Relaxed structures: Im-3m K(110) on I4/mcm Mo5Si3(101)

8 cells of K(110) on 3 of Mo5Si3(101), with [001] along [10-1]; the film is strained by +1.8% and −3.7% in the plane and −0.1% along its normal. The learned potential PET-MAD placed the film on the substrate, for up to three pairs of terminations. DFT then relaxed up to 6 Å on each side of the interface, with the rest of the substrate held and the rest of the film rigid, and the same atoms of each slab alone.

The interface (K32Mo90Si54), relaxed in r2SCAN+rVV10:
176
Lattice="8.0644 7.1904 0 -13.6489 7.1904 0 0 0 40.32" pbc="T T F"
Mo -10.551 6.407 7.402
Mo -3.313 6.407 7.402
Mo 3.924 6.407 7.402
Si 0.824 2.881 7.607
Si -2.714 3.94 7.631
Si -5.587 10.071 7.607
Si 1.651 10.071 7.607
Si -9.125 11.13 7.631
Si -1.887 11.13 7.631
Mo -13.004 7.566 7.763
Mo -5.766 7.566 7.763
Mo 1.472 7.566 7.763
Mo -7.71 5.128 7.855
Mo -0.472 5.128 7.855
Mo -6.883 12.318 7.855
Si -8.39 7.575 7.991
Si -1.153 7.575 7.991
Si 6.085 7.575 7.991
Mo -10.523 9.014 8.143
Mo -3.285 9.014 8.143
Mo 3.953 9.014 8.143
Mo -5.034 4.797 8.567
Mo 2.204 4.797 8.567
Mo -4.207 11.987 8.567
Mo -1.205 2.496 9.168
Mo -7.616 9.686 9.168
Mo -0.378 9.686 9.168
Si -11.415 7.007 9.723
Si -4.177 7.007 9.723
Si 3.06 7.007 9.723
Mo -9.39 5.521 9.845
Mo -2.152 5.521 9.845
Mo 5.086 5.521 9.845
Mo -6.732 6.927 9.926
Mo 0.506 6.927 9.926
Mo 7.744 6.927 9.926
Si -3.492 3.345 9.999
Si 3.746 3.345 9.999
Si -2.665 10.536 9.999
Mo 1.382 2.195 10.151
Mo -5.029 9.385 10.151
Mo 2.208 9.385 10.151
Si -7.145 4.357 10.336
Si 0.093 4.357 10.336
Si -6.318 11.547 10.336
Mo -9.395 8.104 10.755
Mo -2.157 8.104 10.755
Mo 5.081 8.104 10.755
Mo -4.893 4.998 11.385
Mo 2.345 4.998 11.385
Mo -4.066 12.188 11.385
Si -0.725 1.524 11.787
Si -7.136 8.715 11.787
Si 0.102 8.715 11.787
Mo -1.992 3.683 12.037
Mo -8.403 10.874 12.037
Mo -1.165 10.874 12.037
Si -4.333 2.59 12.172
Si 2.905 2.59 12.172
Mo -7.552 6.182 12.152
Mo -0.314 6.182 12.152
Mo 6.924 6.182 12.152
Si -3.506 9.78 12.172
Mo -12.112 7.569 12.263
Mo -4.875 7.57 12.263
Mo 2.363 7.57 12.263
Si -10.108 6.053 12.51
Si -2.87 6.053 12.51
Si 4.367 6.053 12.51
Mo 0.552 3.382 12.905
Mo -5.859 10.573 12.905
Mo 1.379 10.573 12.905
Mo -9.241 8.23 13.575
Mo -2.004 8.231 13.575
Mo 5.234 8.231 13.575
Si -5.819 5.56 13.97
Si 1.419 5.56 13.97
Si -4.992 12.75 13.97
Mo -3.797 4.061 14.207
Mo 3.443 4.059 14.206
Mo -2.967 11.249 14.214
Si 2.062 1.851 14.331
Mo -1.147 5.432 14.345
Si -4.348 9.044 14.34
Si 2.885 9.046 14.332
Mo -7.557 12.619 14.345
Mo -0.287 0.754 14.437
Mo -8.383 5.429 14.354
Mo -6.695 7.946 14.442
Mo 0.536 7.948 14.44
Si -1.558 2.907 14.724
Si -7.965 10.094 14.725
Si -0.731 10.098 14.734
Mo -11.036 6.619 15.07
Mo -3.8 6.627 15.073
Mo 3.437 6.626 15.065
Mo 0.711 3.544 15.732
Mo -6.529 3.551 15.744
Mo -5.696 10.74 15.743
Si -8.777 7.226 16.161
Si -1.539 7.229 16.164
Si 5.699 7.222 16.162
Mo -3.628 2.204 16.354
Mo -10.033 9.393 16.352
Mo -2.791 9.399 16.374
Si -12.418 8.268 16.497
Si -5.179 8.269 16.512
Si 2.053 8.271 16.496
Mo -1.961 4.684 16.578
Mo -6.49 6.08 16.595
Mo 0.741 6.074 16.582
Mo -8.374 11.871 16.575
Mo -1.122 11.869 16.606
Mo -5.665 13.262 16.582
Si -4.485 4.582 16.789
Si 2.746 4.574 16.79
Si -3.651 11.765 16.806
Mo -1.041 1.936 17.283
Mo -7.446 9.122 17.301
Mo -0.213 9.134 17.311
Mo -10.874 6.808 17.905
Mo -3.622 6.82 17.917
Mo 3.609 6.803 17.895
Mo 1.804 2.585 18.392
Si -0.286 4.064 18.441
Mo -4.61 9.781 18.408
Mo 2.633 9.768 18.395
Si -6.696 11.258 18.435
Si -7.535 4.059 18.529
Mo -8.266 6.483 18.617
Mo -1.02 6.467 18.625
Mo 6.212 6.464 18.631
Si 0.445 0.421 18.848
Mo -2.936 4.077 18.781
Mo 4.292 4.103 18.788
Si 1.3 7.574 18.828
Mo -2.112 11.296 18.835
Si -5.945 7.61 18.913
Si -9.49 8.747 18.904
Si 4.985 8.732 18.902
Si -2.248 8.744 18.959
Mo -5.327 5.125 19.115
Mo 1.892 5.109 19.136
Mo -4.533 12.326 19.136
K -0.749 2.477 21.241
K 0.301 9.263 21.278
K -7.367 9.913 21.292
K 3.843 6.925 21.488
K -11.106 7.417 21.466
K -3.078 6.352 21.589
K -7.394 5.865 21.927
K -3.545 10.303 21.931
K -6.014 12.913 25.042
K -5.088 3.669 25.209
K -9.934 9.25 25.434
K -1.082 7.495 25.515
K -5.555 8.264 25.628
K -0.707 2.989 25.653
K 3.238 6.443 25.749
K -1.551 11.935 25.694
K 1.291 4.695 29.314
K -3.13 5.593 29.314
K -7.55 6.492 29.314
K -11.97 7.391 29.314
K 5.323 8.29 29.314
K 0.903 9.189 29.314
K -3.518 10.087 29.314
K -7.938 10.986 29.314
K -0.724 2.896 33.055
K -5.144 3.795 33.055
K 3.308 6.491 33.055
K -1.112 7.39 33.055
K -5.532 8.289 33.055
K -9.953 9.187 33.055
K -1.5 11.884 33.055
K -5.92 12.783 33.055

The strained slab of Im-3m K(110) alone (K32), relaxed in r2SCAN+rVV10:
32
Lattice="8.0644 7.1904 0 -13.6489 7.1904 0 0 0 25.6" pbc="T T F"
K 1.598 4.352 7.226
K -2.821 5.248 7.215
K -7.238 6.146 7.229
K -11.654 7.05 7.234
K 5.626 7.93 7.217
K 1.206 8.839 7.217
K -3.228 9.754 7.203
K -7.652 10.625 7.224
K -0.703 2.838 10.938
K -5.131 3.749 10.939
K 3.327 6.442 10.935
K -1.099 7.329 10.942
K -5.52 8.23 10.935
K -9.945 9.13 10.948
K -1.486 11.827 10.931
K -5.905 12.726 10.936
K 1.312 4.623 14.656
K -3.108 5.521 14.656
K -7.529 6.42 14.656
K -11.949 7.319 14.656
K 5.344 8.218 14.656
K 0.924 9.117 14.656
K -3.496 10.015 14.656
K -7.917 10.914 14.656
K -0.703 2.824 18.397
K -5.123 3.722 18.397
K 3.329 6.419 18.397
K -1.091 7.318 18.397
K -5.511 8.216 18.397
K -9.932 9.115 18.397
K -1.479 11.812 18.397
K -5.899 12.71 18.397

The interface (K32Mo90Si54), relaxed in r2SCAN+rVV10:
176
Lattice="8.0644 7.1904 0 -13.6489 7.1904 0 0 0 40.32" pbc="T T F"
Mo -1.301 2.335 7.262
Mo -7.712 9.526 7.262
Mo -0.474 9.526 7.262
Mo -10.583 6.493 7.788
Mo -3.345 6.493 7.788
Mo 3.893 6.493 7.788
Si 1.044 2.914 7.882
Si -5.367 10.104 7.882
Si 1.871 10.104 7.882
Si -2.831 4.053 8.088
Si 4.407 4.053 8.088
Si -2.004 11.243 8.088
Mo -13.018 7.653 8.206
Mo -5.78 7.653 8.206
Mo 1.458 7.653 8.206
Mo -7.694 4.979 8.284
Mo -0.456 4.979 8.284
Mo -6.867 12.169 8.284
Si -8.351 7.39 8.434
Si -1.113 7.39 8.434
Si 6.125 7.39 8.434
Mo -10.383 8.955 8.533
Mo -3.145 8.955 8.533
Mo 4.092 8.955 8.533
Mo -5.06 4.838 9.062
Mo 2.178 4.838 9.062
Mo -4.233 12.028 9.062
Mo -1.167 2.445 9.698
Mo -7.579 9.636 9.698
Mo -0.341 9.636 9.698
Si -11.389 7.009 10.159
Si -4.151 7.01 10.159
Si 3.087 7.01 10.159
Mo -9.372 5.493 10.3
Mo -2.134 5.493 10.3
Mo 5.104 5.493 10.3
Si -3.501 3.326 10.442
Mo -6.716 6.93 10.392
Mo 0.522 6.93 10.392
Mo 7.76 6.93 10.392
Si -9.913 10.517 10.442
Si -2.675 10.517 10.442
Mo 1.384 2.185 10.578
Mo -5.027 9.376 10.578
Mo 2.211 9.376 10.578
Si -7.129 4.36 10.815
Si 0.109 4.36 10.815
Si -6.302 11.55 10.815
Mo -9.391 8.102 11.224
Mo -2.154 8.102 11.224
Mo 5.084 8.102 11.224
Mo -4.883 4.995 11.863
Mo 2.355 4.995 11.863
Mo -4.057 12.185 11.863
Si -0.727 1.505 12.281
Si -7.138 8.695 12.281
Si 0.1 8.695 12.281
Mo -2.004 3.676 12.498
Mo -8.415 10.866 12.498
Mo -1.177 10.866 12.498
Si -4.345 2.58 12.612
Si 2.893 2.58 12.612
Mo -7.55 6.175 12.612
Mo -0.312 6.175 12.612
Mo 6.925 6.175 12.612
Si -3.518 9.77 12.612
Mo -12.112 7.569 12.726
Mo -4.875 7.57 12.726
Mo 2.363 7.57 12.726
Si -10.108 6.053 12.973
Si -2.87 6.053 12.973
Si 4.367 6.053 12.973
Mo 0.552 3.382 13.368
Mo -5.859 10.573 13.368
Mo 1.379 10.573 13.368
Mo -9.241 8.23 14.038
Mo -2.004 8.231 14.038
Mo 5.234 8.231 14.038
Si -5.816 5.565 14.427
Si 1.416 5.563 14.432
Si -4.987 12.754 14.42
Mo -3.803 4.054 14.699
Mo 3.436 4.058 14.699
Mo -2.973 11.237 14.703
Si 2.063 1.854 14.787
Mo -8.375 5.432 14.799
Mo -1.142 5.428 14.804
Si -4.348 9.035 14.785
Si 2.882 9.037 14.786
Mo -7.551 12.621 14.791
Mo -0.291 0.767 14.89
Mo 0.541 7.947 14.908
Mo -6.696 7.951 14.903
Si -1.53 2.91 15.179
Si -7.952 10.093 15.183
Si -0.702 10.093 15.18
Mo -11.029 6.613 15.535
Mo -3.793 6.614 15.548
Mo 3.441 6.614 15.532
Mo -6.491 3.556 16.241
Mo 0.756 3.573 16.24
Mo -5.674 10.74 16.226
Si -1.531 7.242 16.592
Si 5.691 7.237 16.61
Si -8.771 7.257 16.596
Mo -3.637 2.209 16.791
Mo -10.065 9.413 16.824
Mo -2.815 9.394 16.81
Si -12.453 8.254 16.931
Mo -1.947 4.657 17.044
Si -5.217 8.27 16.954
Si 2.028 8.266 16.963
Mo -8.396 11.857 17.018
Mo -1.135 11.854 17.022
Mo -5.694 13.277 17.024
Mo -6.515 6.091 17.062
Mo 0.747 6.083 17.072
Si -4.508 4.6 17.425
Si -3.704 11.784 17.441
Si 2.687 4.562 17.602
Mo -1.042 1.94 17.719
Mo -7.48 9.143 17.769
Mo -0.235 9.117 17.754
Mo -10.858 6.835 18.266
Mo -3.631 6.836 18.294
Mo 3.6 6.845 18.29
Mo 1.864 2.402 18.822
Si -7.34 4.074 18.831
Mo -4.488 9.669 18.811
Mo 2.733 9.688 18.816
Si -6.438 11.294 18.802
Si -0.093 4.057 18.867
Mo -1.109 6.437 19.031
Mo -8.37 6.436 19.057
Mo 6.093 6.395 19.083
Mo -1.975 11.153 19.13
Mo -2.845 3.967 19.172
Si -13.257 7.448 19.203
Si -6.016 7.553 19.219
Mo -9.086 11.17 19.162
Si 1.237 7.539 19.292
Si 5.039 8.668 19.332
Si -2.236 8.651 19.436
Si -9.497 8.683 19.459
K 2.079 4.918 21.284
K -5.502 5.291 21.35
K -0.734 2.059 21.603
K -6.94 9.709 21.609
K -0.09 9.677 21.625
K -11.243 6.253 21.66
K 3.518 8.108 22.029
K -1.917 6.225 22.236
K 5.158 5.973 25.442
K -3.939 8.086 25.613
K -8.445 8.683 25.63
K 0.975 2.626 25.674
K -3.46 3.457 25.698
K -7.861 4.364 25.651
K 0.688 7.087 25.803
K -4.233 12.434 25.783
K -1.057 0.76 29.458
K 2.975 4.355 29.458
K -1.445 5.254 29.458
K -5.865 6.153 29.458
K -10.286 7.052 29.458
K 2.587 8.849 29.458
K -1.833 9.748 29.458
K -6.253 10.647 29.458
K 0.961 2.556 33.198
K -3.46 3.455 33.198
K -7.88 4.354 33.198
K 4.993 6.152 33.198
K 0.572 7.05 33.198
K -3.848 7.949 33.198
K -8.268 8.848 33.198
K -4.236 12.443 33.198

The interface (K32Mo90Si54), relaxed in r2SCAN+rVV10:
176
Lattice="8.0644 7.1904 0 -13.6489 7.1904 0 0 0 40.32" pbc="T T F"
Si 0.787 2.928 7.347
Si -5.624 10.119 7.347
Si 1.614 10.119 7.347
Si -2.735 4.051 7.478
Si 4.503 4.052 7.478
Si -1.909 11.242 7.478
Mo -7.682 5.144 7.648
Mo -0.445 5.144 7.648
Mo -13.129 7.645 7.583
Mo -5.891 7.645 7.583
Mo 1.346 7.645 7.583
Mo -6.856 12.334 7.648
Si -8.562 7.525 7.87
Si -1.324 7.525 7.87
Si 5.914 7.525 7.87
Mo -10.597 9.096 7.876
Mo -3.359 9.096 7.876
Mo 3.879 9.096 7.876
Mo -5.052 4.788 8.392
Mo 2.185 4.788 8.392
Mo -4.226 11.979 8.392
Mo -1.214 2.475 8.92
Mo -7.625 9.666 8.92
Mo -0.387 9.666 8.92
Si -11.404 6.999 9.325
Si -4.167 6.999 9.325
Si 3.071 6.999 9.325
Mo -9.381 5.503 9.623
Mo -2.143 5.503 9.623
Mo 5.095 5.503 9.623
Si -3.483 3.337 9.745
Mo -6.737 6.963 9.705
Mo 0.501 6.963 9.705
Mo 7.739 6.963 9.705
Si -9.894 10.528 9.745
Si -2.657 10.528 9.745
Mo 1.381 2.209 9.891
Mo -5.031 9.399 9.891
Mo 2.207 9.4 9.891
Si -7.143 4.35 10.075
Si 0.095 4.35 10.075
Si -6.316 11.54 10.075
Mo -9.414 8.085 10.466
Mo -2.176 8.085 10.466
Mo 5.062 8.085 10.466
Mo -4.895 4.992 11.127
Mo 2.342 4.992 11.127
Mo -4.069 12.183 11.127
Si -0.746 1.523 11.555
Si -7.157 8.713 11.555
Si 0.081 8.713 11.555
Mo -1.998 3.68 11.783
Mo -8.409 10.87 11.783
Mo -1.171 10.87 11.783
Si -4.336 2.582 11.912
Mo -7.554 6.175 11.903
Mo -0.316 6.175 11.903
Mo 6.922 6.175 11.903
Si -10.747 9.772 11.912
Si -3.509 9.772 11.912
Mo -12.119 7.561 11.995
Mo -4.882 7.562 11.995
Mo 2.356 7.562 11.995
Si -10.108 6.053 12.254
Si -2.87 6.053 12.254
Si 4.367 6.053 12.254
Mo 0.552 3.382 12.649
Mo -5.859 10.573 12.649
Mo 1.379 10.573 12.649
Mo -9.241 8.23 13.319
Mo -2.004 8.231 13.319
Mo 5.234 8.231 13.319
Si -5.819 5.56 13.713
Si 1.419 5.56 13.713
Si -4.992 12.75 13.713
Mo -3.815 4.043 13.96
Mo 3.423 4.043 13.96
Mo -2.988 11.233 13.96
Si 2.067 1.843 14.074
Mo -8.377 5.438 14.074
Mo -1.139 5.438 14.074
Mo 6.099 5.438 14.074
Si -4.345 9.033 14.074
Si 2.893 9.033 14.074
Mo -0.269 0.747 14.191
Mo -6.682 7.939 14.191
Mo 0.555 7.944 14.188
Si -1.548 2.926 14.419
Si -7.962 10.114 14.43
Si -0.725 10.117 14.432
Mo -11.039 6.611 14.805
Mo -3.798 6.612 14.8
Mo 3.439 6.615 14.805
Mo -6.52 3.535 15.495
Mo 0.713 3.536 15.499
Mo -5.695 10.724 15.498
Si -8.792 7.222 15.872
Si -1.555 7.226 15.875
Si 5.681 7.211 15.885
Mo -3.635 2.208 16.1
Mo -10.059 9.4 16.104
Mo -2.817 9.404 16.108
Mo -1.97 4.68 16.311
Mo 0.71 6.111 16.349
Si -12.403 8.279 16.274
Si -5.166 8.275 16.276
Si 2.071 8.281 16.263
Mo -8.378 11.871 16.321
Mo -1.154 11.874 16.324
Mo -6.517 6.104 16.363
Mo -5.696 13.288 16.358
Si -4.503 4.575 16.577
Si 2.729 4.585 16.552
Si -3.684 11.759 16.596
Mo -1.098 1.951 16.945
Mo -7.5 9.146 16.971
Mo -0.271 9.16 16.982
Mo -10.856 6.748 17.631
Mo -3.607 6.751 17.621
Mo 3.621 6.762 17.647
Mo 1.648 2.606 18.224
Si -7.576 4.205 18.24
Si -0.333 4.214 18.248
Mo -4.757 9.806 18.21
Mo 2.503 9.807 18.186
Si -6.8 11.358 18.319
Mo -8.234 6.645 18.368
Mo -0.984 6.63 18.38
Mo 6.249 6.614 18.399
Mo 4.296 3.952 18.536
Mo -2.896 3.94 18.556
Si 1.379 7.532 18.649
Mo -2.079 11.152 18.595
Si -13.075 7.477 18.651
Si -5.773 7.453 18.744
Si -9.718 8.707 18.734
Si -2.481 8.688 18.744
Si 4.786 8.687 18.765
Mo 1.94 5.093 18.907
Mo -5.312 4.997 18.954
Mo -4.549 12.215 18.956
Mo -0.926 2.058 19.404
Mo -7.371 9.153 19.43
Mo -0.162 9.271 19.452
K -11.079 7.295 21.321
K -2.728 5.98 21.375
K 2.745 8.56 21.488
K -7.489 5.444 21.622
K -8.143 11.724 21.623
K -3.729 9.957 21.681
K 1.106 4.156 21.937
K -1.621 0.916 22.425
K -0.607 7.422 25.197
K -4.601 3.695 25.417
K -9.48 9.025 25.354
K -5.173 8.087 25.537
K -1.074 11.705 25.618
K -5.402 12.643 25.562
K 3.71 6.319 25.74
K -0.216 2.885 25.951
K 1.746 4.586 29.359
K -2.675 5.484 29.359
K -7.095 6.383 29.359
K -11.515 7.282 29.359
K 5.778 8.181 29.359
K 1.358 9.08 29.359
K -3.063 9.979 29.359
K -7.483 10.877 29.359
K -0.269 2.787 33.1
K -4.689 3.686 33.1
K 3.763 6.382 33.1
K -0.657 7.281 33.1
K -5.077 8.18 33.1
K -9.498 9.078 33.1
K -1.045 11.775 33.1
K -5.466 12.674 33.1
